Relaxed structures: F-43m ZnS(110) on R-3m NaInS2(10-14)

3 cells of ZnS(110) on 2 of NaInS2(10-14), with [1-10] along [1-210]; the film is strained by +0.3% and −1.9% in the plane and +1.0% along its normal. The learned potential PET-MAD placed the film on the substrate, for up to three pairs of terminations. DFT then relaxed up to 6 Å on each side of the interface, with the rest of the substrate held and the rest of the film rigid, and the same atoms of each slab alone.

The interface (14 In, 14 Na, 58 S and 30 Zn atoms), relaxed in r2SCAN+rVV10:
116
Lattice="3.8076 0 0 0 15.8037 0 0 0 50.4" pbc="T T F"
S 1.908 6.941 6.92
S 1.908 14.843 6.92
Na 0.003 4.764 7.08
Na 0.003 12.666 7.08
S 1.902 2.556 7.219
S 1.902 10.458 7.219
In 0.003 0.693 7.356
In 0.003 8.595 7.356
Na 1.904 6.601 9.829
Na 1.904 14.502 9.829
S 0 0.837 9.891
In 1.904 2.686 9.868
S 0 8.739 9.891
In 1.904 10.588 9.868
S 0 4.488 9.96
S 0 12.389 9.96
S 1.904 2.686 12.527
S 1.904 10.588 12.527
Na 0 0.563 12.626
In 0 4.514 12.626
Na 0 8.465 12.626
In 0 12.416 12.626
S 1.904 6.342 12.725
S 1.904 14.243 12.725
S 0 4.521 15.267
S 0 12.422 15.267
Na 1.904 2.398 15.366
In 1.904 6.348 15.366
Na 1.904 10.299 15.366
In 1.904 14.25 15.366
S 0 0.275 15.465
S 0 8.176 15.465
S 1.904 6.355 18.007
S 1.904 14.257 18.007
In 0 0.281 18.106
Na 0 4.232 18.106
In 0 8.183 18.106
Na 0 12.134 18.106
S 1.904 2.109 18.205
S 1.904 10.011 18.205
S 0 0.27 20.665
In 1.904 2.102 20.772
Na 1.904 14.019 20.841
S 0 3.984 20.89
Na 1.904 6.011 20.909
S 0 8.234 20.859
In 1.903 10.061 20.899
S 3.807 11.818 21.062
S 1.904 2 23.282
Na 0 0.092 23.537
In 0.001 3.758 23.498
Na 0.004 7.635 23.616
S 1.903 13.937 23.617
In 3.807 12.092 23.774
S 1.903 10.295 23.874
S 1.904 5.465 24.038
S 0 3.041 26.115
Zn 1.903 14.223 26.09
Zn 1.904 4.362 26.229
S 3.806 8.08 26.181
Zn 1.902 9.33 26.162
S 3.807 12.97 26.26
S 1.903 0.091 27.773
Zn 3.807 1.479 27.854
Zn 3.807 6.836 28.08
S 1.903 10.614 28.115
S 1.903 5.54 28.166
Zn 3.807 11.866 28.264
S 3.807 2.705 29.877
Zn 1.903 14.714 29.859
Zn 1.903 4.063 29.951
S 3.807 8.065 30.028
Zn 1.903 9.324 30.005
S 3.807 13.38 29.983
S 1.903 0.139 31.868
Zn 0 1.464 31.869
S 1.903 5.407 31.868
Zn 0 6.732 31.869
S 1.903 10.675 31.868
Zn 0 12 31.869
S 3.807 2.773 33.785
Zn 1.904 4.098 33.786
S 3.807 8.041 33.785
Zn 1.904 9.366 33.786
S 3.807 13.309 33.785
Zn 1.904 14.634 33.786
S 1.903 0.139 35.702
Zn 0 1.464 35.703
S 1.903 5.407 35.702
Zn 0 6.732 35.703
S 1.903 10.675 35.702
Zn 0 12 35.703
S 3.807 2.773 37.619
Zn 1.904 4.098 37.62
S 3.807 8.041 37.619
Zn 1.904 9.366 37.62
S 3.807 13.309 37.619
Zn 1.904 14.634 37.62
Zn 3.807 1.452 39.507
Zn 3.807 6.72 39.507
Zn 3.807 11.988 39.507
S 1.903 0.121 39.557
S 1.903 5.388 39.557
S 1.903 10.656 39.557
S 3.805 2.775 41.426
S 3.805 8.043 41.426
S 3.805 13.311 41.426
Zn 1.903 4.104 41.531
Zn 1.903 9.372 41.531
Zn 1.903 14.64 41.531
Zn 3.802 1.085 42.937
Zn 3.802 6.353 42.937
Zn 3.802 11.621 42.937
S 1.899 0.039 43.499
S 1.899 5.307 43.499
S 1.899 10.575 43.499

The strained slab of F-43m ZnS(110) alone (30 S and 30 Zn atoms), relaxed in r2SCAN+rVV10:
60
Lattice="3.8076 0 0 0 15.8037 0 0 0 30.72" pbc="T T F"
S 3.804 2.675 6.604
S 3.803 7.945 6.604
S 3.803 13.213 6.604
Zn 1.899 3.719 7.166
Zn 1.899 8.989 7.167
Zn 1.899 14.257 7.165
Zn 0 1.472 8.573
Zn 0 6.741 8.573
Zn 0 12.009 8.572
S 1.902 0.142 8.679
S 1.901 5.409 8.68
S 1.903 10.679 8.68
S 3.807 2.756 10.551
Zn 1.904 4.085 10.596
S 3.807 8.024 10.551
Zn 1.904 9.354 10.596
S 3.807 13.291 10.55
Zn 1.904 14.621 10.595
S 1.904 0.141 12.486
Zn 0.001 1.467 12.486
S 1.904 5.409 12.486
Zn 0.001 6.735 12.486
S 1.904 10.677 12.486
Zn 0.001 12.003 12.486
S 0 2.776 14.402
Zn 1.905 4.101 14.403
S 0 8.043 14.402
Zn 1.905 9.369 14.403
S 0 13.311 14.402
Zn 1.905 14.636 14.403
S 1.904 0.141 16.32
Zn 0.001 1.467 16.32
S 1.904 5.409 16.32
Zn 0.001 6.735 16.32
S 1.904 10.677 16.32
Zn 0.001 12.003 16.32
S 0 2.776 18.236
Zn 1.905 4.101 18.237
S 0 8.043 18.236
Zn 1.905 9.369 18.237
S 0 13.311 18.236
Zn 1.905 14.636 18.237
Zn 0 1.455 20.125
Zn 0 6.723 20.125
Zn 0 11.991 20.125
S 1.904 0.123 20.175
S 1.904 5.391 20.175
S 1.904 10.659 20.175
S 3.807 2.778 22.044
S 3.807 8.046 22.044
S 3.807 13.313 22.044
Zn 1.904 4.107 22.149
Zn 1.904 9.375 22.149
Zn 1.904 14.643 22.149
Zn 3.803 1.087 23.554
Zn 3.803 6.355 23.554
Zn 3.803 11.623 23.554
S 1.9 0.042 24.116
S 1.9 5.31 24.116
S 1.9 10.578 24.116
